Relaxed surfaces of Mo5P4As2 (P-6m2)

Miller indices refer to the conventional cell with roughly a = 3.2 Å, c = 18.6 Å. A slab's termination, or an adsorbate's site, needn't be the most stable one. Unless it was free, the lattice is the bulk crystal's, which may come from another functional.

A (0001) slab (2 As, 5 Mo and 4 P atoms), relaxed in r2SCAN:
11
Lattice="3.2837 0 0 -1.6419 2.8438 0 0 0 30.386" pbc="T T F"
As 0 1.896 7.139
Mo 0 0 8.895
P 0 1.896 10.469
Mo 0 0 12.049
P 0 1.896 13.618
Mo 0 0 15.193
P 0 1.896 16.768
Mo 0 0 18.337
P 0 1.896 19.917
Mo 0 0 21.491
As 0 1.896 23.247

A (10-11) slab (8 As, 20 Mo and 16 P atoms), relaxed in r2SCAN with the first 17 atoms held:
44
Lattice="3.2837 0 0 1.6419 18.4674 0 0 0 25.6425" pbc="T T F"
As 3.284 9.637 10.788
Mo 1.642 17.592 11.069
P 3.284 12.778 11.278
Mo 3.284 2.241 11.554
P 3.284 15.886 11.762
Mo 3.284 5.34 12.037
P 1.642 0.538 12.248
P 1.642 3.646 12.733
Mo 3.284 10.938 12.91
As 1.642 6.787 13.222
Mo 3.284 14.037 13.393
As 1.642 9.199 13.598
Mo 3.284 17.154 13.879
P 1.642 12.34 14.088
Mo 1.642 1.803 14.364
P 1.642 15.448 14.572
Mo 1.642 4.902 14.847
As 1.644 7.325 7.322
Mo 3.283 11.696 7.645
As 1.642 9.797 7.8
Mo 3.284 14.855 8.068
P 1.642 13.207 8.371
Mo 3.284 17.982 8.569
P 1.642 16.331 8.927
Mo 1.642 2.651 9.043
Mo 1.643 5.809 9.305
P 3.284 0.992 9.42
P 3.285 4.147 9.887
Mo 1.642 11.339 10.003
As 3.285 7.263 10.405
Mo 1.642 14.461 10.554
P 3.284 0.091 15.026
P 3.284 3.206 15.479
Mo 1.642 10.54 15.694
As 3.284 6.452 16.137
Mo 1.642 13.613 16.139
Mo 1.642 16.717 16.596
As 3.285 8.883 16.76
P 3.284 11.873 16.927
Mo 3.284 1.335 17.071
P 3.284 14.982 17.371
Mo 3.284 4.363 17.472
P 3.284 18.124 17.818
P 1.643 2.891 18.2

A (10-13) slab (10 As, 25 Mo and 20 P atoms), relaxed in r2SCAN with the first 22 atoms held:
55
Lattice="3.2837 0 0 1.6419 20.1431 0 0 0 26.6027" pbc="T T F"
Mo 1.642 12.468 11.195
Mo 3.284 19.387 11.29
P 3.284 10.644 11.388
P 1.642 17.558 11.482
As 1.642 4.349 11.584
Mo 3.284 8.422 12.442
Mo 1.642 15.325 12.531
Mo 1.642 2.085 12.619
As 1.642 6.56 12.618
P 3.284 13.494 12.721
P 3.284 0.264 12.814
Mo 3.284 11.263 13.771
Mo 1.642 18.183 13.867
P 1.642 9.44 13.965
P 3.284 16.354 14.058
As 3.284 3.144 14.16
Mo 1.642 7.217 15.018
Mo 3.284 14.121 15.107
Mo 3.284 0.881 15.195
As 3.284 5.356 15.194
P 1.642 12.289 15.297
P 3.284 19.203 15.39
As 1.642 8.774 7.202
P 3.284 2.428 7.623
Mo 1.642 4.208 7.571
P 3.284 15.747 7.573
Mo 3.284 10.655 7.652
Mo 1.642 17.538 7.667
P 1.642 11.955 8.714
As 3.284 5.556 8.849
Mo 3.284 13.637 8.797
Mo 3.284 0.36 8.914
P 3.284 18.775 8.863
Mo 1.642 9.651 9.754
Mo 3.284 16.541 9.944
Mo 3.284 3.325 9.991
As 3.284 7.777 9.968
P 1.642 14.712 10.194
P 1.642 1.496 10.271
Mo 1.642 10.084 16.315
Mo 3.284 16.997 16.421
P 3.284 8.269 16.473
P 1.642 15.207 16.545
As 1.642 1.997 16.823
Mo 3.284 6.04 17.572
Mo 1.642 12.967 17.621
Mo 3.284 19.818 17.726
P 3.284 11.141 17.934
As 1.642 4.171 18.036
P 1.642 18.099 18.206
Mo 3.284 8.878 18.701
Mo 1.642 15.796 18.765
P 1.642 7.25 18.989
P 3.284 14.154 19.107
As 3.284 0.237 19.524

A (10-12) slab (8 As, 20 Mo and 16 P atoms), relaxed in r2SCAN with the first 20 atoms held:
44
Lattice="3.2837 0 0 0 19.113 0 0 0 27.8537" pbc="T T F"
P 1.642 2.535 11.473
Mo 1.642 16.574 11.877
P 0 14.785 12.312
As 1.642 5.57 12.419
Mo 0 9.722 12.72
Mo 1.642 0.473 12.816
As 1.642 7.901 13.145
P 0 17.799 13.252
Mo 1.642 3.467 13.749
Mo 0 12.717 13.653
P 1.642 10.936 14.091
P 0 1.689 14.188
Mo 0 15.728 14.592
P 1.642 13.939 15.027
As 0 4.724 15.134
Mo 1.642 8.876 15.435
Mo 0 18.739 15.531
As 0 7.055 15.86
P 1.642 16.953 15.967
Mo 1.642 11.87 16.368
As 1.642 9.104 7.614
Mo 0 11.023 7.845
Mo 0 14.227 8.526
P 1.642 12.551 8.582
Mo 0 17.288 9.461
P 1.642 15.589 9.576
Mo 1.642 10.499 10.051
Mo 0 1.193 10.417
As 0 8.555 10.369
P 1.642 18.626 10.501
Mo 1.642 13.54 10.943
Mo 0 4.186 11.23
P 0 11.774 11.394
Mo 0 2.619 16.531
P 1.642 0.848 16.819
P 0 10.069 16.907
Mo 1.642 14.901 17.236
P 0 13.07 17.772
As 1.642 4.133 17.984
Mo 1.642 17.914 18.163
P 0 16.118 18.661
Mo 1.642 1.742 18.981
P 0 0.01 19.601
As 0 3.428 19.996

A (20-23) slab (16 As, 40 Mo and 32 P atoms), relaxed in r2SCAN with the first 38 atoms held:
88
Lattice="3.2837 0 0 1.6419 37.4782 0 0 0 28.4261" pbc="T T F"
As 1.642 27.625 12
P 1.642 3.089 12.105
P 3.284 15.368 12.055
Mo 1.642 20.192 12.209
Mo 3.284 32.465 12.158
P 1.642 30.72 12.723
As 1.642 6.185 12.829
Mo 3.284 10.348 12.828
P 3.284 18.442 12.774
Mo 1.642 23.246 12.923
Mo 3.284 35.536 12.876
As 1.642 8.562 13.384
P 1.642 33.783 13.44
Mo 3.284 13.402 13.542
P 3.284 21.505 13.49
Mo 1.642 1.129 13.594
P 1.642 11.658 14.108
As 3.284 24.6 14.213
Mo 1.642 28.763 14.213
P 1.642 36.857 14.158
Mo 1.642 4.184 14.308
Mo 3.284 16.473 14.26
P 1.642 14.721 14.824
As 3.284 26.978 14.769
P 3.284 2.442 14.874
Mo 1.642 31.817 14.927
Mo 3.284 19.545 14.978
P 1.642 17.795 15.543
P 3.284 30.073 15.493
As 3.284 5.538 15.598
Mo 1.642 9.7 15.597
Mo 1.642 34.889 15.645
Mo 3.284 22.599 15.692
As 3.284 7.915 16.154
P 3.284 33.136 16.209
Mo 1.642 12.755 16.311
P 1.642 20.858 16.259
Mo 3.284 0.482 16.363
As 1.642 9.354 7.782
Mo 3.284 11.284 7.874
Mo 3.284 14.528 8.315
P 1.642 12.862 8.495
Mo 3.284 17.656 9.02
As 3.283 27.951 9.081
Mo 1.642 29.889 9.076
P 1.642 15.97 9.26
Mo 1.642 33.024 9.692
Mo 3.284 20.735 9.762
P 3.284 31.368 9.844
P 1.642 19.059 9.969
Mo 1.642 10.923 10.111
Mo 3.284 23.794 10.358
Mo 1.642 36.102 10.409
As 3.284 9.008 10.57
P 1.642 22.148 10.695
P 3.284 34.429 10.658
Mo 1.642 14.023 10.774
Mo 3.284 1.684 11.145
P 1.642 0.016 11.364
P 3.284 12.297 11.356
As 1.642 25.304 11.382
Mo 3.284 29.391 11.369
Mo 1.642 17.11 11.48
Mo 3.284 4.721 11.742
P 3.284 36.203 16.887
P 3.284 10.998 16.981
Mo 1.643 15.835 16.951
Mo 3.283 28.155 16.963
Mo 3.284 3.541 17.145
As 1.641 24.035 17.091
P 1.642 1.799 17.553
P 3.284 14.03 17.635
Mo 3.283 31.191 17.635
Mo 1.643 18.889 17.693
As 1.641 26.437 17.925
P 3.285 17.086 18.289
P 1.641 29.391 18.288
Mo 3.283 34.267 18.328
Mo 1.644 21.9 18.384
As 1.641 5.15 18.492
P 3.286 20.24 18.99
P 1.642 32.485 18.953
Mo 3.283 37.322 19.026
Mo 1.642 2.832 19.649
P 1.641 35.587 19.669
P 3.283 1.148 20.383
As 3.286 22.069 20.392
As 3.284 4.584 20.548

A (20-21) slab (16 As, 40 Mo and 32 P atoms), relaxed in r2SCAN with the first 35 atoms held:
88
Lattice="3.2837 0 0 1.6419 36.6049 0 0 0 26.551" pbc="T T F"
Mo 1.642 24.243 11.103
P 3.284 13.188 11.192
P 3.284 16.324 11.436
Mo 1.642 29.891 11.543
P 3.284 19.471 11.682
Mo 1.642 33.018 11.787
P 3.284 22.607 11.926
Mo 1.642 36.163 12.032
As 3.284 25.777 12.173
Mo 3.284 2.703 12.277
As 3.284 28.21 12.363
Mo 3.284 5.83 12.52
P 3.284 31.38 12.61
P 3.284 34.516 12.854
Mo 3.284 11.478 12.96
P 1.642 1.058 13.099
Mo 3.284 14.605 13.204
P 1.642 4.194 13.344
Mo 3.284 17.75 13.449
As 1.642 7.364 13.591
Mo 3.284 20.895 13.694
As 1.642 9.797 13.78
Mo 3.284 24.022 13.938
P 1.642 12.967 14.027
P 1.642 16.103 14.272
Mo 3.284 29.67 14.378
P 1.642 19.25 14.517
Mo 3.284 32.797 14.622
P 1.642 22.386 14.761
Mo 3.284 35.942 14.867
As 1.642 25.556 15.008
Mo 1.642 2.482 15.112
As 1.642 27.989 15.198
Mo 1.642 5.609 15.355
P 1.642 31.159 15.445
Mo 3.284 11.806 7.696
Mo 3.284 15.001 7.834
As 1.642 9.894 7.997
Mo 3.284 18.149 8.08
P 1.642 13.386 8.23
Mo 3.283 21.274 8.345
Mo 3.283 24.348 8.494
P 1.642 16.534 8.581
P 1.642 19.659 8.822
Mo 3.284 30.185 8.957
P 1.642 22.795 9.072
As 1.641 26.021 9.23
Mo 3.284 33.243 9.273
As 1.642 28.416 9.419
Mo 3.284 36.364 9.51
Mo 1.642 2.886 9.765
P 1.642 31.632 9.763
Mo 1.641 5.991 9.902
Mo 1.642 11.671 10.037
P 1.642 34.756 10.007
P 3.284 1.275 10.247
Mo 1.642 14.807 10.346
P 3.283 4.415 10.485
Mo 1.642 17.962 10.611
As 3.283 7.636 10.685
Mo 1.642 21.106 10.849
As 3.284 10.024 10.915
P 1.642 34.295 15.663
Mo 1.64 11.295 15.774
P 3.284 0.819 15.899
Mo 1.641 14.393 15.975
P 3.284 3.952 16.108
Mo 1.641 17.54 16.209
As 3.284 7.274 16.462
Mo 1.641 20.684 16.466
Mo 1.641 23.803 16.738
P 3.283 12.714 16.894
As 3.283 9.767 17.025
P 3.283 15.88 17.086
Mo 1.641 29.452 17.178
P 3.283 19.042 17.35
Mo 1.642 32.582 17.384
P 3.283 22.174 17.616
Mo 1.642 35.724 17.61
Mo 3.284 2.255 17.841
As 3.283 25.291 18.021
Mo 3.284 5.34 18.059
As 3.283 27.779 18.204
P 3.283 30.941 18.29
P 3.284 34.073 18.513
P 1.642 0.613 18.737
P 1.642 3.736 18.999
As 1.643 6.987 19.048

A (10-10) slab (8 As, 20 Mo and 16 P atoms), relaxed in r2SCAN with the first 22 atoms held:
44
Lattice="3.2837 0 0 0 18.2471 0 0 0 24.0594" pbc="T T F"
Mo 1.642 0 10.134
Mo 1.642 3.154 10.134
Mo 1.642 6.291 10.134
Mo 1.642 11.956 10.134
Mo 1.642 15.093 10.134
P 0 1.578 11.082
P 0 4.724 11.082
As 0 7.903 11.082
As 0 10.344 11.082
P 0 13.523 11.082
P 0 16.669 11.082
Mo 0 0 12.978
Mo 0 3.154 12.978
Mo 0 6.291 12.978
Mo 0 11.956 12.978
Mo 0 15.093 12.978
P 1.642 1.578 13.926
P 1.642 4.724 13.926
As 1.642 7.903 13.926
As 1.642 10.344 13.926
P 1.642 13.523 13.926
P 1.642 16.669 13.926
Mo 0 6.199 7.532
Mo 0 12.048 7.532
Mo 0 0 7.599
Mo 0 3.125 7.609
Mo 0 15.122 7.609
As 1.642 7.925 8.131
As 1.642 10.323 8.131
P 1.642 1.562 8.226
P 1.642 4.694 8.225
P 1.642 13.553 8.225
P 1.642 16.685 8.226
Mo 1.642 0 15.75
Mo 1.642 3.158 15.756
Mo 1.642 6.291 15.785
Mo 1.642 11.956 15.785
Mo 1.642 15.089 15.756
P 0 1.581 16.768
P 0 4.73 16.784
P 0 13.518 16.784
P 0 16.667 16.768
As 0 7.879 16.943
As 0 10.368 16.943

A (11-21) slab (14 As, 35 Mo and 28 P atoms), relaxed in r2SCAN with the first 29 atoms held:
77
Lattice="5.6876 0 0 2.8438 18.3209 0 0 0 25.8824" pbc="T T F"
Mo 5.688 14.738 10.842
P 7.583 16.307 10.983
Mo 5.688 17.879 11.124
P 4.74 1.131 11.266
Mo 2.844 2.7 11.407
P 4.74 4.264 11.548
Mo 2.844 5.824 11.688
As 4.74 7.43 11.833
As 4.74 9.861 12.051
Mo 2.844 11.467 12.196
P 4.74 13.027 12.336
Mo 2.844 14.591 12.477
P 4.74 16.16 12.618
Mo 2.844 17.732 12.76
P 1.896 0.983 12.901
Mo 5.688 2.553 13.042
P 1.896 4.116 13.183
Mo 5.688 5.677 13.323
As 1.896 7.283 13.468
As 1.896 9.714 13.687
Mo 5.688 11.32 13.831
P 7.583 12.88 13.971
Mo 5.688 14.444 14.112
P 7.583 16.013 14.253
Mo 5.688 17.585 14.395
P 4.74 0.836 14.536
Mo 2.844 2.406 14.678
P 4.74 3.969 14.818
Mo 2.844 5.53 14.959
P 2.136 13.513 7.143
P 7.643 16.632 7.695
Mo 6.069 12.039 7.791
P 4.83 1.396 7.927
Mo 5.945 14.941 7.876
As 4.868 7.61 8.116
Mo 5.839 18.166 8.141
P 4.871 4.571 8.187
Mo 3.049 2.95 8.476
As 4.646 10.088 8.504
Mo 3.014 5.946 8.599
Mo 2.723 11.847 8.922
P 4.666 13.335 9.096
Mo 2.809 14.901 9.226
P 4.729 16.44 9.35
Mo 2.84 18.026 9.544
P 1.87 1.267 9.657
Mo 5.665 2.839 9.805
P 1.855 4.402 9.94
Mo 5.663 5.972 10.035
As 1.92 7.567 10.087
As 1.888 9.99 10.315
Mo 5.688 11.611 10.539
P 7.578 13.176 10.722
As 4.735 7.151 15.136
As 4.745 9.559 15.324
Mo 2.824 11.167 15.486
P 4.717 12.707 15.622
Mo 2.824 14.297 15.717
P 4.714 15.864 15.861
Mo 2.837 17.441 15.981
P 1.875 0.687 16.158
Mo 5.671 2.268 16.288
P 1.856 3.834 16.433
Mo 5.668 5.408 16.604
As 1.907 7.033 16.819
Mo 5.772 11.01 16.976
Mo 5.855 14.192 17.094
As 2.069 9.462 17.323
P 7.631 12.529 17.35
Mo 5.856 17.308 17.361
Mo 3.055 2.153 17.613
P 7.679 15.717 17.571
P 4.822 0.507 17.873
Mo 3.04 5.174 17.974
P 4.873 3.705 18.171
As 4.316 9.396 18.456
As 4.747 6.922 18.633

A (11-22) slab (14 As, 35 Mo and 28 P atoms), relaxed in r2SCAN:
77
Lattice="5.6876 0 0 0 18.5403 0 0 0 27.075" pbc="T T F"
As 1.237 9.82 7.303
P 2.023 13.429 7.753
Mo 0.225 11.963 7.866
P 1.968 16.482 8.388
Mo 0.169 14.838 8.496
As 4.818 9.757 8.674
P 1.948 0.948 8.977
Mo 0.126 17.918 9.034
Mo 2.716 11.441 9.107
P 2.001 4.089 9.468
As 2.079 7.034 9.542
P 4.613 13.014 9.476
Mo 0.174 2.465 9.6
Mo 2.781 14.58 9.801
Mo 0.158 5.444 9.975
P 4.679 16.125 10.103
As 1.864 9.444 10.383
Mo 2.807 17.661 10.414
P 4.687 0.695 10.661
Mo 0.019 11.166 10.68
Mo 2.801 2.237 10.952
P 1.878 12.666 11.034
P 4.689 3.781 11.187
Mo 2.831 5.334 11.392
Mo 5.668 14.247 11.358
As 4.756 6.956 11.579
P 1.845 15.812 11.688
Mo 5.66 17.385 11.965
As 4.764 9.309 12.079
P 1.861 0.42 12.263
Mo 2.814 10.843 12.341
Mo 5.675 1.981 12.529
P 4.742 12.333 12.645
P 1.891 3.552 12.812
Mo 2.827 13.943 12.944
Mo 0 5.089 13.008
P 4.717 15.497 13.242
As 1.913 6.649 13.289
Mo 2.825 17.086 13.537
P 4.717 0.135 13.833
As 1.913 8.983 13.786
Mo 2.827 1.689 14.131
Mo 0 10.544 14.067
P 1.891 12.08 14.263
P 4.742 3.299 14.43
Mo 5.675 13.651 14.546
Mo 2.814 4.789 14.734
P 1.861 15.212 14.812
As 4.764 6.323 14.996
Mo 5.66 16.788 15.11
P 1.845 18.361 15.387
As 4.756 8.676 15.496
Mo 5.668 1.385 15.717
Mo 2.831 10.298 15.683
P 4.689 11.851 15.888
P 1.878 2.966 16.041
Mo 2.801 13.395 16.123
Mo 0.019 4.466 16.395
P 4.687 14.937 16.414
As 1.864 6.188 16.692
Mo 2.807 16.511 16.661
P 4.679 18.048 16.972
Mo 0.158 10.188 17.1
Mo 2.781 1.053 17.274
As 2.079 8.598 17.533
Mo 0.174 13.167 17.475
P 4.613 2.618 17.599
P 2.001 11.543 17.607
Mo 2.716 4.191 17.968
Mo 0.126 16.255 18.041
P 1.948 14.684 18.098
As 4.818 5.875 18.401
Mo 0.169 0.794 18.579
P 1.968 17.691 18.687
Mo 0.225 3.669 19.209
P 2.023 2.204 19.322
As 1.237 5.812 19.772

A (21-34) slab (20 As, 50 Mo and 40 P atoms), relaxed in r2SCAN with the first 40 atoms held:
110
Lattice="8.688 0 0 3.7234 18.7468 0 0 0 25.1271" pbc="T T F"
As 6.826 9 10.746
Mo 7.447 1.591 10.84
Mo 4.965 10.652 10.767
P 4.344 18.722 10.828
As 3.723 6.378 11.232
P 9.929 15.403 11.15
Mo 8.067 17.021 11.163
P 0.621 3.037 11.549
P 6.826 12.094 11.475
Mo 4.965 13.705 11.486
Mo 7.447 4.644 11.56
As 3.723 8.754 11.792
Mo 10.55 10.405 11.813
Mo 4.344 1.345 11.887
P 9.929 18.475 11.874
P 6.826 15.156 12.196
Mo 4.965 16.775 12.21
As 9.309 6.131 12.278
P 3.723 11.848 12.521
Mo 10.55 13.458 12.532
P 6.206 2.79 12.595
Mo 4.344 4.398 12.606
As 9.309 8.507 12.838
Mo 1.241 1.098 12.933
Mo 7.447 10.159 12.859
P 6.826 18.229 12.92
P 3.723 14.91 13.242
As 6.206 5.885 13.325
Mo 10.55 16.528 13.256
P 3.103 2.544 13.642
P 9.309 11.601 13.567
Mo 7.447 13.212 13.579
Mo 1.241 4.151 13.652
As 6.206 8.261 13.884
Mo 4.344 9.912 13.905
Mo 6.826 0.852 13.979
P 3.723 17.982 13.966
P 9.309 14.663 14.289
Mo 7.447 16.282 14.302
As 3.103 5.638 14.371
As 7.696 10.311 7.296
P 10.391 12.848 7.393
Mo 8.823 14.612 7.607
P 1.035 0.406 7.813
As 3.933 6.92 7.981
Mo 5.611 11.387 7.974
P 10.604 16.14 8.016
Mo 8.348 2.332 8.132
P 1.757 3.701 8.184
P 7.507 12.757 8.245
Mo 8.82 17.712 8.326
As 4.265 9.38 8.442
Mo 5.689 14.354 8.619
P 6.901 0.503 8.705
Mo 8.498 5.077 8.702
As 1.558 6.91 8.713
Mo 2.501 11.188 8.798
Mo 5.039 2.008 8.989
P 7.431 15.915 9.025
Mo 5.611 17.499 9.212
P 6.784 3.593 9.411
P 4.276 12.628 9.447
Mo 11.127 14.21 9.428
Mo 4.915 5.145 9.523
As 9.938 9.206 9.602
Mo 8.08 10.894 9.716
P 3.704 0.224 9.811
Mo 1.863 1.838 9.81
As 6.889 6.606 9.989
P 4.32 15.651 10.094
Mo 11.173 17.279 10.142
Mo 8.054 13.965 10.407
P 3.709 3.289 10.506
Mo 1.851 4.876 10.455
P 9.894 12.332 10.466
P 8.685 2.272 14.613
P 6.178 11.42 14.603
Mo 4.329 12.992 14.591
Mo 6.866 3.926 14.77
Mo 3.732 0.633 14.986
Mo 9.927 9.697 14.996
P 9.284 17.75 15.003
As 3.152 8.036 15.145
P 6.167 14.414 15.314
Mo 4.36 16.054 15.307
As 8.762 5.544 15.566
Mo 9.891 12.739 15.634
P 5.548 2.083 15.716
Mo 3.682 3.66 15.726
P 3.113 11.155 15.777
Mo 6.713 9.472 15.916
Mo 0.604 0.368 16.034
P 6.261 17.562 16.126
Mo 9.905 15.79 16.242
P 3.149 14.131 16.437
Mo 7.036 12.568 16.502
As 8.781 7.982 16.613
Mo 9.041 3.238 16.713
As 5.578 5.162 16.713
P 8.636 10.775 16.738
P 2.499 1.806 16.826
Mo 4.464 9.37 16.779
Mo 6.413 0.189 16.904
P 11.736 17.194 17.035
Mo 7.053 15.552 17.105
As 2.01 4.973 17.336
P 8.766 14.042 17.447
Mo 6.639 3.049 17.52
As 5.847 7.544 17.61
P 8.218 1.327 18.059
